Relaxed point defects in BaTi4O9 (Pmmn)

Each is one defect in a periodic cell, named by the atoms that it adds and removes. Nearby atoms may have rearranged, and its site needn't be the most stable one. Unless it was free, the lattice is the bulk crystal's, which may come from another functional.

One interstitial Se atom (Ba8O72SeTi32, charge -2), loosely relaxed in r2SCAN:
113
Lattice="-7.5711 0 6.3231 7.5711 0 6.3231 0 14.571 0" pbc="T T T"
O 0.849 10.925 1.138
Ba 0.941 3.641 1.378
Ti 1.038 9.079 1.483
Ti 1.037 12.771 1.485
O -0.947 8.758 1.62
O -0.947 13.093 1.621
Ti -0.947 0.53 1.956
Ti -0.947 6.751 1.953
O 0.956 0.182 2.201
O 0.956 7.096 2.198
O -0.945 2.188 2.899
O 2.83 2.247 2.924
O 2.83 5.031 2.922
O -0.947 5.092 2.897
O -3.03 9.411 3.405
O 1.141 9.411 3.403
O -3.025 12.439 3.41
O 1.137 12.439 3.406
Ba -0.939 10.92 3.6
O -4.758 7.397 4.121
O 2.865 7.396 4.122
O -0.946 7.478 4.138
O -0.946 14.375 4.143
O -4.757 14.453 4.123
O 2.866 14.452 4.122
Ti 4.745 7.831 4.331
Ti 4.746 14.02 4.333
Ti -2.862 7.819 4.396
Ti 0.971 7.82 4.392
Ti -2.862 14.032 4.399
Ti 0.971 14.03 4.395
O -2.835 1.446 4.807
O 0.946 1.445 4.806
O 4.734 1.457 4.842
Ti -4.749 1.877 4.773
Ti -0.946 1.854 4.78
Ti 2.855 1.875 4.776
Ti -4.751 5.403 4.771
Ti -0.947 5.424 4.777
Ti 2.855 5.402 4.775
O -2.836 5.835 4.804
O 0.945 5.835 4.803
O 4.733 5.821 4.84
Ba -4.694 10.924 4.939
Ba 2.795 10.924 4.93
O -4.749 3.64 5.338
O -0.949 3.64 5.251
O 2.852 3.638 5.338
O -6.653 8.725 5.893
O 4.763 8.727 5.894
O -6.652 13.128 5.896
O 4.761 13.125 5.897
O -2.925 8.625 5.955
O 1.031 8.624 5.952
O -2.927 13.231 5.96
O 1.036 13.23 5.957
O 6.627 1.338 6.724
O 2.807 1.448 6.737
O -4.698 1.452 6.734
O -0.943 1.507 6.744
O -4.698 5.826 6.732
O -0.945 5.776 6.741
O 2.805 5.828 6.735
O 6.627 5.946 6.72
Se -0.948 10.926 6.766
O -3.643 10.925 7.519
O 1.752 10.925 7.517
O 4.83 10.926 7.462
Ba -2.834 3.641 7.646
Ba 0.939 3.641 7.649
Ba 4.735 3.641 7.7
O -4.721 8.606 7.8
O 2.827 8.608 7.8
Ti 4.642 9.08 7.805
Ti -2.789 9.271 7.795
Ti 0.896 9.27 7.792
Ti -2.786 12.58 7.798
Ti 0.897 12.58 7.795
Ti 4.644 12.77 7.808
O -4.721 13.242 7.806
O 2.829 13.24 7.808
O -0.947 8.521 7.9
O -0.945 13.331 7.902
Ti -4.693 0.587 8.271
Ti -0.948 0.612 8.285
Ti 2.801 0.583 8.274
Ti -4.694 6.691 8.268
Ti -0.949 6.668 8.283
Ti 2.801 6.695 8.271
O 4.724 0.181 8.526
O 4.722 7.098 8.522
O -2.836 0.23 8.586
O 0.943 0.233 8.588
O -2.837 7.047 8.586
O 0.943 7.047 8.585
O 2.853 2.247 9.245
O 2.852 5.031 9.244
O -0.948 2.272 9.287
O -0.947 5.007 9.286
O -2.788 9.456 9.715
O 0.894 9.458 9.712
O -2.785 12.393 9.718
O 0.895 12.394 9.715
O -0.947 7.394 10.457
O -0.946 14.458 10.459
Ti 0.933 7.833 10.651
Ti 0.935 14.019 10.654
Ti -0.946 1.89 11.118
Ti -0.947 5.39 11.116
O 0.947 1.457 11.162
O 0.947 5.823 11.16
Ba -0.94 10.923 11.348
O -0.945 3.64 11.757

One interstitial Se atom (Ba8O72SeTi32), loosely relaxed in r2SCAN:
113
Lattice="-7.5711 0 6.3231 7.5711 0 6.3231 0 14.571 0" pbc="T T T"
Ba 0.932 3.638 1.399
O -0.956 8.848 1.543
Ti 1.153 9.25 1.497
Ti 1.152 12.6 1.499
O -0.943 13.01 1.542
Se -0.947 10.918 1.568
Ti -0.943 0.459 1.948
Ti -0.952 6.816 1.951
O 0.971 0.115 2.2
O 0.962 7.166 2.197
O -0.944 2.141 2.868
O 2.836 2.234 2.942
O 2.825 5.043 2.942
O -0.949 5.14 2.868
O -2.937 9.476 3.396
O 1.04 9.477 3.394
O -2.929 12.372 3.395
O 1.046 12.372 3.395
O -4.75 7.427 4.14
O 2.85 7.428 4.138
O -0.95 7.471 4.093
O -4.742 14.419 4.137
O -0.941 14.378 4.094
O 2.858 14.418 4.14
Ti -2.851 7.847 4.343
Ti 0.954 7.85 4.346
Ti -2.843 14.002 4.343
Ti 0.962 14 4.348
Ti 4.732 7.843 4.399
Ti 4.74 14.003 4.398
O -2.828 1.415 4.808
O 0.945 1.413 4.811
Ti -0.945 1.846 4.756
Ti -4.728 1.863 4.802
Ti 2.84 1.863 4.804
Ti -4.73 5.412 4.803
Ti -0.948 5.433 4.761
Ti 2.835 5.412 4.804
O -2.835 5.861 4.809
O 0.937 5.864 4.81
O 4.734 1.422 4.852
O 4.725 5.855 4.852
Ba -4.743 10.926 4.857
Ba -0.938 10.926 4.939
Ba 2.837 10.924 4.861
O -0.945 3.639 5.204
O -4.722 3.637 5.335
O 2.828 3.638 5.333
O -2.812 8.719 5.889
O 0.914 8.723 5.891
O -6.65 8.8 5.92
O 4.745 8.808 5.912
O -6.641 13.049 5.917
O 4.756 13.04 5.913
O -2.806 13.129 5.888
O 0.923 13.124 5.891
O 6.633 1.291 6.715
O -0.941 1.49 6.746
O -0.948 5.791 6.746
O 6.62 5.989 6.715
O -4.703 1.453 6.75
O 2.818 1.457 6.752
O -4.713 5.823 6.751
O 2.807 5.819 6.752
O -2.647 10.925 7.376
O 0.76 10.924 7.386
O -5.643 10.926 7.452
O 3.751 10.924 7.454
Ba -2.837 3.64 7.665
Ba 0.941 3.641 7.666
Ba 4.743 3.642 7.722
O -4.651 8.594 7.795
O -0.949 8.64 7.838
O 2.754 8.593 7.793
Ti -2.796 9.13 7.819
Ti 0.904 9.129 7.825
Ti 4.528 9.251 7.82
Ti 4.536 12.597 7.821
Ti -2.793 12.722 7.819
Ti 0.908 12.721 7.824
O -0.943 13.211 7.836
O -4.647 13.255 7.794
O 2.76 13.255 7.793
Ti -4.716 0.602 8.294
Ti -0.944 0.626 8.292
Ti 2.827 0.601 8.292
Ti -4.724 6.674 8.293
Ti -0.951 6.654 8.294
Ti 2.819 6.676 8.293
O 4.715 0.114 8.518
O 4.708 7.163 8.519
O -2.818 0.209 8.57
O 0.931 0.211 8.571
O -2.826 7.067 8.571
O 0.924 7.066 8.575
O -0.944 2.232 9.289
O 2.854 2.235 9.265
O -0.952 5.047 9.289
O 2.845 5.043 9.265
O -2.864 9.449 9.705
O 0.969 9.446 9.709
O -2.858 12.398 9.704
O 0.972 12.401 9.707
O -0.951 7.448 10.467
O -0.943 14.401 10.466
Ti 0.938 7.841 10.726
Ti 0.944 14.006 10.725
Ba -0.934 10.923 10.919
O 0.954 1.425 11.172
Ti -0.945 1.865 11.156
Ti -0.948 5.412 11.157
O 0.946 5.852 11.175
O -0.948 3.638 11.742

One interstitial Se atom (Ba8O72SeTi32, charge +2), loosely relaxed in r2SCAN:
113
Lattice="-7.5711 0 6.3231 7.5711 0 6.3231 0 14.571 0" pbc="T T T"
O 1.137 10.942 1.143
Ba 0.956 3.638 1.378
O -0.943 8.809 1.474
O -0.961 13.059 1.536
Ti 1.022 9.138 1.579
Ti 1.017 12.757 1.625
Ti -0.968 0.525 1.937
Ti -0.948 6.764 1.905
O 0.941 0.16 2.218
O 0.969 7.149 2.185
O -0.97 2.183 2.872
O 2.851 2.227 2.913
O -0.942 5.112 2.853
O 2.888 5.093 2.891
O -2.829 9.481 3.441
O 0.941 9.483 3.421
O -2.87 12.38 3.475
O 0.969 12.39 3.462
O -0.938 7.445 4.099
O -4.759 7.475 4.078
O 2.892 7.481 4.056
O -4.776 14.388 4.111
O -0.962 14.421 4.116
O 2.845 14.433 4.109
Ti -2.848 7.802 4.34
Ti 0.975 7.774 4.274
Ti 4.788 7.864 4.375
Ti 4.733 13.975 4.402
Ti -2.871 14.061 4.396
Ti 0.95 14.088 4.36
Ti -0.941 5.413 4.735
O 0.971 5.829 4.738
O 4.731 1.415 4.826
O -2.873 1.456 4.8
O 0.943 1.477 4.784
Ti -4.78 1.85 4.79
Ti -0.965 1.863 4.753
Ti 2.864 1.871 4.784
Ti -4.734 5.399 4.782
Ti 2.872 5.417 4.777
O -2.845 5.832 4.764
O 4.751 5.897 4.815
Ba 2.925 10.917 4.896
Ba -0.95 10.965 4.87
Ba -4.752 10.938 5.009
O -4.804 3.642 5.31
O -0.969 3.645 5.258
O 2.906 3.658 5.318
O 1.067 8.615 5.845
O -2.908 8.647 5.893
O -6.582 8.78 5.867
O 4.696 8.764 5.892
O -6.638 13.091 5.906
O -2.891 13.227 5.939
O 0.947 13.253 5.92
Ba 6.583 11.004 6.008
O 4.698 13.122 5.951
O 6.607 1.347 6.712
O -4.739 1.426 6.729
O -0.946 1.43 6.712
O 2.795 1.41 6.725
O -0.912 5.834 6.693
O -4.687 5.911 6.697
O 2.81 5.922 6.697
O 6.626 5.941 6.688
O 1.082 10.917 7.151
O -2.904 10.932 7.254
O 4.516 10.935 7.49
Ba -2.838 3.619 7.634
Ba 0.945 3.617 7.619
O -0.919 8.637 7.593
Ti 0.965 9.109 7.62
Ba 4.718 3.626 7.697
Ti -2.803 9.138 7.734
Ti 0.937 12.703 7.743
Ti -2.842 12.718 7.828
O -0.964 13.148 7.764
O -4.725 13.184 7.845
O -4.677 8.735 7.889
O 2.806 8.716 7.893
Ti 4.665 9.133 7.924
O 2.79 13.158 7.876
Ti 4.637 12.749 7.962
Ti -0.928 6.712 8.221
Ti -4.709 0.594 8.284
Ti -0.958 0.559 8.251
Ti 2.788 0.579 8.283
Ti -4.672 6.716 8.265
Ti 2.809 6.707 8.274
O 0.917 0.117 8.547
O -2.837 0.173 8.528
O 4.697 0.152 8.543
O -2.797 7.146 8.522
O 4.721 7.144 8.523
O 0.936 7.172 8.548
O -0.939 2.19 9.233
O 2.787 2.203 9.241
O -0.925 5.072 9.218
O 2.806 5.082 9.221
Se -0.714 10.778 9.474
O -2.473 9.524 9.649
O 0.652 9.57 9.613
O 0.828 12.254 9.663
O -2.854 12.373 9.707
O -0.927 7.419 10.434
O -0.966 14.386 10.436
Ti 0.924 7.79 10.727
Ti 0.9 13.977 10.704
Ti -0.963 1.853 11.097
Ti -0.956 5.391 11.076
O 0.92 1.363 11.158
O 0.947 5.895 11.17
O -0.941 3.634 11.659

One interstitial Se atom (Ba8O72SeTi32, charge +4), loosely relaxed in r2SCAN:
113
Lattice="-7.5711 0 6.3231 7.5711 0 6.3231 0 14.571 0" pbc="T T T"
O 1.213 10.927 1.146
Ba 0.928 3.643 1.303
Ti 0.877 8.818 1.251
Ti 0.884 13.032 1.256
O -0.948 8.684 1.494
O -0.942 13.169 1.501
Ti -1.006 0.631 1.961
Ti -1.011 6.652 1.96
O 0.93 7.121 2.148
O 0.934 0.159 2.155
Se 1.982 10.919 2.714
O -0.935 2.227 2.911
O 2.817 2.214 2.893
O -0.94 5.056 2.909
O 2.815 5.071 2.891
O 0.977 9.64 3.318
O 0.992 12.209 3.322
O -2.822 9.473 3.44
O -2.82 12.382 3.441
O 2.819 7.444 4.072
O -4.748 7.46 4.094
O -0.937 7.453 4.074
O -4.744 14.395 4.097
O -0.934 14.403 4.076
O 2.823 14.413 4.075
Ti 0.948 7.731 4.413
Ti -2.845 7.825 4.388
Ti 4.706 7.876 4.389
Ti -2.842 14.031 4.39
Ti 4.711 13.982 4.39
Ti 0.952 14.125 4.413
O 0.944 1.408 4.835
O 4.724 1.426 4.79
O -2.846 1.451 4.783
Ti -4.751 1.87 4.754
Ti -0.982 1.88 4.793
Ti 2.874 1.878 4.773
Ti -4.753 5.416 4.753
Ti -0.984 5.404 4.792
Ti 2.871 5.406 4.773
O -2.849 5.834 4.781
O 0.941 5.875 4.832
O 4.72 5.861 4.789
Ba -4.727 10.926 4.829
Ba -1.024 10.93 5.12
O -4.771 3.643 5.278
O -0.947 3.642 5.34
O 2.853 3.643 5.325
Ba 2.973 10.937 5.63
O -6.681 8.823 5.784
O -6.681 13.032 5.788
O -2.857 8.66 5.934
O 0.938 8.72 5.856
O 4.73 8.731 5.931
O 0.941 13.136 5.857
O 4.737 13.128 5.933
O -2.848 13.196 5.935
O -4.735 1.394 6.695
O -0.953 1.37 6.695
O 2.835 1.363 6.689
O 6.608 1.41 6.708
O -4.738 5.894 6.692
O -0.958 5.917 6.692
O 2.829 5.924 6.687
O 6.601 5.874 6.707
O -2.897 10.929 7.331
O 0.88 10.929 7.315
O 4.819 10.928 7.439
Ba -2.839 3.642 7.649
Ba 0.924 3.643 7.675
Ba 4.711 3.641 7.654
O -4.776 8.726 7.817
O -0.969 8.74 7.81
O 2.836 8.784 7.792
Ti -2.851 9.14 7.846
Ti 0.909 9.143 7.847
Ti -2.849 12.717 7.848
Ti 0.911 12.715 7.85
O -4.77 13.136 7.812
O -0.966 13.116 7.814
O 2.839 13.073 7.791
Ti 4.742 9.131 7.916
Ti 4.748 12.726 7.918
Ti 2.838 0.546 8.241
Ti 2.834 6.738 8.241
Ti -4.69 0.603 8.267
Ti -0.976 0.561 8.256
Ti -4.692 6.682 8.266
Ti -0.98 6.724 8.254
O 0.936 0.125 8.539
O -2.848 0.161 8.512
O 4.715 0.159 8.532
O -2.851 7.127 8.51
O 4.711 7.126 8.53
O 0.932 7.16 8.537
O -0.948 2.191 9.206
O 2.813 2.177 9.196
O -0.953 5.095 9.204
O 2.81 5.107 9.194
O -2.896 9.478 9.721
O 0.937 9.501 9.681
O -2.896 12.379 9.722
O 0.942 12.355 9.683
O -0.968 7.464 10.406
O -0.964 14.393 10.406
Ti 0.927 7.798 10.555
Ti 0.931 14.057 10.559
Ba -1.013 10.928 11.044
O 0.93 1.398 11.115
Ti -0.966 1.87 11.082
Ti -0.969 5.416 11.081
O 0.927 5.886 11.113
O -0.957 3.643 11.602

One interstitial Se atom (Ba8O72SeTi32, charge -1, atomic moments summing to 0.9 μB), loosely relaxed in r2SCAN:
113
Lattice="-7.5711 0 6.3231 7.5711 0 6.3231 0 14.571 0" pbc="T T T"
O 0.832 10.929 1.032
Ba 0.936 3.645 1.363
Ti 0.941 9.131 1.502
Ti 0.941 12.727 1.502
O -0.948 8.708 1.566
O -0.948 13.151 1.566
Ti -0.949 0.583 1.975
Ti -0.949 6.704 1.976
O 0.931 0.19 2.258
O 0.931 7.097 2.258
O -0.946 2.208 2.951
O 2.815 2.243 2.952
O 2.815 5.044 2.952
O -0.946 5.079 2.952
O -2.915 9.467 3.383
O 1.024 9.468 3.384
O -2.916 12.392 3.382
O 1.024 12.391 3.383
O -4.729 7.428 4.146
O 2.838 7.429 4.147
O -4.729 14.431 4.146
O 2.838 14.429 4.146
O -0.947 7.488 4.165
O -0.947 14.371 4.165
Ti 4.735 7.818 4.359
Ti -2.848 7.863 4.405
Ti 0.954 7.863 4.403
Ba -0.945 10.929 4.418
Ti -2.848 13.996 4.405
Ti 0.954 13.996 4.403
Ti 4.735 14.04 4.359
O 4.729 1.456 4.829
Ti -4.722 1.874 4.805
Ti -0.944 1.855 4.826
Ti 2.832 1.873 4.804
Ti -4.721 5.414 4.804
Ti -0.944 5.432 4.826
Ti 2.832 5.415 4.804
O 4.728 5.831 4.829
O -2.83 1.403 4.864
O 0.943 1.403 4.863
O -2.83 5.884 4.865
O 0.942 5.885 4.863
Ba -4.736 10.928 4.925
Ba 2.845 10.929 4.925
O -4.695 3.644 5.347
O -0.94 3.644 5.318
O 2.801 3.644 5.349
O -6.655 8.68 5.913
O 4.764 8.68 5.911
O -2.853 8.808 5.914
O 0.959 8.807 5.913
O -2.853 13.051 5.914
O 0.959 13.052 5.913
O -6.654 13.177 5.912
O 4.764 13.178 5.911
O 6.627 1.405 6.745
O 6.627 5.882 6.746
O -4.75 1.462 6.76
O -0.944 1.464 6.763
O 2.855 1.462 6.76
O -4.75 5.825 6.76
O -0.944 5.823 6.763
O 2.855 5.825 6.759
O 4.844 10.929 7.35
O -3.75 10.929 7.508
O 1.854 10.929 7.512
Se -0.947 10.93 7.588
Ba -2.823 3.644 7.71
Ba 0.931 3.644 7.711
Ba 4.741 3.644 7.685
O -4.777 8.603 7.808
O -0.948 8.596 7.827
O 2.88 8.602 7.809
Ti 4.734 9.131 7.823
Ti -2.95 9.246 7.844
Ti 1.054 9.244 7.845
Ti -2.949 12.611 7.844
Ti 1.054 12.614 7.844
Ti 4.734 12.726 7.823
O -4.776 13.255 7.808
O -0.948 13.262 7.827
O 2.88 13.256 7.809
Ti -0.95 0.547 8.285
Ti -4.741 0.597 8.296
Ti 2.843 0.598 8.296
Ti -4.741 6.69 8.296
Ti -0.95 6.74 8.285
Ti 2.843 6.689 8.296
O -2.863 0.188 8.559
O 0.967 0.19 8.56
O 4.744 0.19 8.579
O -2.863 7.099 8.56
O 0.966 7.097 8.561
O 4.744 7.097 8.579
O -0.947 2.235 9.267
O 2.867 2.244 9.275
O 2.866 5.043 9.275
O -0.948 5.052 9.268
O -2.857 9.461 9.741
O 0.965 9.461 9.742
O -2.857 12.397 9.74
O 0.965 12.398 9.742
O -0.945 7.42 10.436
O -0.945 14.439 10.436
Ti 0.948 7.818 10.684
Ti 0.948 14.04 10.684
Ti -0.945 1.885 11.105
Ti -0.945 5.403 11.105
O 0.955 1.456 11.151
O 0.955 5.83 11.151
Ba -0.943 10.929 11.191
O -0.94 3.644 11.694

One interstitial Se atom (Ba8O72SeTi32, charge +1, atomic moments summing to 0.7 μB), loosely relaxed in r2SCAN:
113
Lattice="-7.5711 0 6.3231 7.5711 0 6.3231 0 14.571 0" pbc="T T T"
Ba 0.938 3.639 1.37
Ti 1.166 9.232 1.476
Ti 1.165 12.617 1.476
O -0.948 8.962 1.555
O -0.948 12.895 1.556
Se -0.948 10.924 1.842
Ti -0.948 0.511 1.965
Ti -0.948 6.762 1.965
O 0.955 0.102 2.183
O 0.953 7.176 2.182
O -0.946 2.144 2.863
O 2.816 2.228 2.939
O 2.816 5.049 2.938
O -0.946 5.131 2.862
O -2.938 9.488 3.371
O 1.046 9.486 3.372
O -2.937 12.36 3.372
O 1.046 12.361 3.373
O -4.742 7.438 4.137
O 2.851 7.438 4.137
O -0.945 7.486 4.073
O -4.742 14.409 4.138
O -0.945 14.362 4.076
O 2.851 14.41 4.138
Ti -2.842 7.873 4.342
Ti 0.953 7.874 4.345
Ti -2.842 13.974 4.343
Ti 0.952 13.974 4.345
Ti 4.738 7.824 4.397
Ti 4.738 14.026 4.397
O -2.821 1.391 4.809
O 0.934 1.391 4.809
O 4.724 1.436 4.843
Ti -0.944 1.839 4.785
Ti -4.713 1.86 4.804
Ti 2.822 1.862 4.805
Ti -4.713 5.415 4.804
Ti -0.944 5.439 4.787
Ti 2.824 5.415 4.804
O 4.724 5.841 4.841
O -2.822 5.885 4.808
O 0.934 5.885 4.808
Ba -4.739 10.922 4.818
Ba 2.83 10.922 4.818
O -0.944 3.639 5.192
Ba -0.939 10.922 5.19
O -4.69 3.638 5.325
O 2.796 3.638 5.328
O -6.688 8.766 5.925
O -2.804 8.759 5.882
O 0.914 8.757 5.886
O 4.795 8.772 5.922
O -6.687 13.083 5.925
O -2.805 13.089 5.883
O 0.915 13.091 5.886
O 4.795 13.078 5.921
O 6.626 1.277 6.704
O -4.71 1.452 6.749
O -0.943 1.491 6.743
O 2.816 1.453 6.75
O -4.711 5.826 6.748
O -0.944 5.789 6.742
O 2.816 5.826 6.748
O 6.626 6.001 6.701
O 3.82 10.925 7.35
O -5.722 10.925 7.35
O -2.652 10.925 7.421
O 0.763 10.925 7.427
Ba -2.834 3.641 7.681
Ba 0.94 3.642 7.684
Ba 4.739 3.64 7.692
O -4.646 8.603 7.789
O -0.947 8.636 7.821
O 2.752 8.601 7.789
Ti -2.794 9.121 7.839
Ti 0.902 9.121 7.842
Ti 4.508 9.234 7.796
Ti 4.511 12.615 7.797
Ti -2.794 12.729 7.84
Ti 0.902 12.729 7.842
O -4.647 13.246 7.79
O -0.947 13.215 7.82
O 2.753 13.247 7.79
Ti -4.728 0.606 8.295
Ti -0.947 0.627 8.297
Ti 2.833 0.607 8.295
Ti -4.729 6.671 8.293
Ti -0.948 6.653 8.297
Ti 2.833 6.671 8.294
O 4.722 0.1 8.504
O 4.723 7.177 8.502
O -2.825 0.208 8.566
O 0.932 0.209 8.568
O -2.826 7.071 8.565
O 0.931 7.07 8.566
O -0.946 2.238 9.28
O 2.866 2.228 9.262
O -0.947 5.041 9.279
O 2.865 5.049 9.261
O -2.845 9.446 9.718
O 0.954 9.444 9.719
O -2.845 12.404 9.718
O 0.953 12.406 9.72
O -0.947 7.425 10.443
O -0.946 14.424 10.444
Ti 0.94 7.823 10.722
Ti 0.94 14.026 10.722
Ba -0.937 10.923 10.953
Ti -0.946 1.871 11.146
Ti -0.945 5.405 11.145
O 0.958 1.437 11.165
O 0.957 5.84 11.163
O -0.945 3.638 11.746

One interstitial Se atom (Ba8O72SeTi32, charge +3, atomic moments summing to 0.8 μB), loosely relaxed in r2SCAN:
113
Lattice="-7.5711 0 6.3231 7.5711 0 6.3231 0 14.571 0" pbc="T T T"
O 1.085 10.944 1.103
Ba 0.955 3.633 1.377
O -0.936 8.796 1.443
O -0.965 13.063 1.514
Ti 1.001 9.148 1.554
Ti 0.993 12.752 1.615
Ti -0.974 0.536 1.943
Ti -0.939 6.748 1.906
O 0.929 0.154 2.23
O 0.976 7.15 2.185
O -0.975 2.183 2.888
O 2.835 2.224 2.919
O -0.931 5.109 2.862
O 2.901 5.103 2.896
O -2.815 9.48 3.425
O 0.938 9.487 3.396
O 0.955 12.382 3.449
O -2.859 12.373 3.472
O 2.901 7.496 4.049
O -4.744 7.473 4.076
O -0.928 7.452 4.095
O -4.78 14.375 4.112
O -0.966 14.413 4.125
O 2.833 14.428 4.109
Ti 0.984 7.783 4.245
Ti -2.835 7.808 4.323
Ti 4.799 7.851 4.376
Ti 4.718 13.985 4.41
Ti -2.874 14.05 4.403
Ti 0.939 14.076 4.355
Ti -0.928 5.411 4.744
O 0.98 5.846 4.738
O -2.877 1.445 4.812
O 4.72 1.424 4.828
O 0.934 1.459 4.794
Ti -4.779 1.843 4.799
Ti -0.967 1.863 4.767
Ti 2.851 1.872 4.79
Ti -4.707 5.392 4.791
Ti 2.87 5.417 4.786
O -2.83 5.839 4.764
O 4.754 5.903 4.823
Ba 2.899 10.935 4.88
Ba -0.948 10.96 4.883
Ba -4.738 10.962 5.006
O -4.784 3.638 5.314
O -0.957 3.648 5.28
O 2.891 3.661 5.326
O 1.094 8.663 5.818
O -2.893 8.675 5.88
O -6.556 8.767 5.858
O 4.693 8.772 5.876
Ba 6.577 11.043 5.875
O -6.637 13.102 5.903
O -2.909 13.196 5.939
O 0.956 13.196 5.91
O 4.677 13.135 5.959
O -4.757 1.421 6.734
O -0.95 1.415 6.718
O 2.788 1.394 6.729
O 6.602 1.362 6.72
O -4.667 5.92 6.699
O -0.9 5.874 6.691
O 2.813 5.936 6.701
O 6.635 5.924 6.69
O -2.86 10.931 7.313
O 0.98 10.907 7.258
O 4.575 10.935 7.463
Ba -2.845 3.607 7.647
Ba 0.948 3.609 7.635
O -0.907 8.675 7.605
Ti 0.998 9.059 7.584
Ba 4.719 3.613 7.702
Ti -2.825 9.118 7.703
Ti 0.945 12.748 7.738
Ti -2.859 12.741 7.838
O -0.974 13.135 7.769
O 2.826 8.728 7.894
O -4.677 8.754 7.89
Ti 4.699 9.14 7.906
O 2.79 13.13 7.901
O -4.739 13.173 7.854
Ti 4.659 12.741 7.963
Ti -0.923 6.717 8.234
Ti -4.729 0.593 8.29
Ti -0.971 0.56 8.264
Ti 2.797 0.574 8.291
Ti -4.671 6.719 8.27
Ti 2.833 6.705 8.284
O 4.698 0.148 8.549
O -2.849 0.17 8.527
O 4.736 7.143 8.524
O -2.789 7.183 8.531
O 0.913 0.094 8.552
O 0.947 7.204 8.558
O -0.941 2.189 9.234
O 2.781 2.192 9.245
O -0.921 5.081 9.212
O 2.812 5.084 9.225
Se -0.731 10.731 9.303
O -2.369 9.561 9.672
O 0.567 9.605 9.666
O 0.719 12.219 9.688
O -2.831 12.372 9.728
O -0.918 7.402 10.441
O -0.979 14.399 10.443
Ti 0.936 7.75 10.738
Ti 0.889 13.989 10.703
Ti -0.972 1.849 11.102
Ti -0.956 5.385 11.083
O 0.915 1.358 11.159
O 0.959 5.882 11.181
O -0.943 3.632 11.655
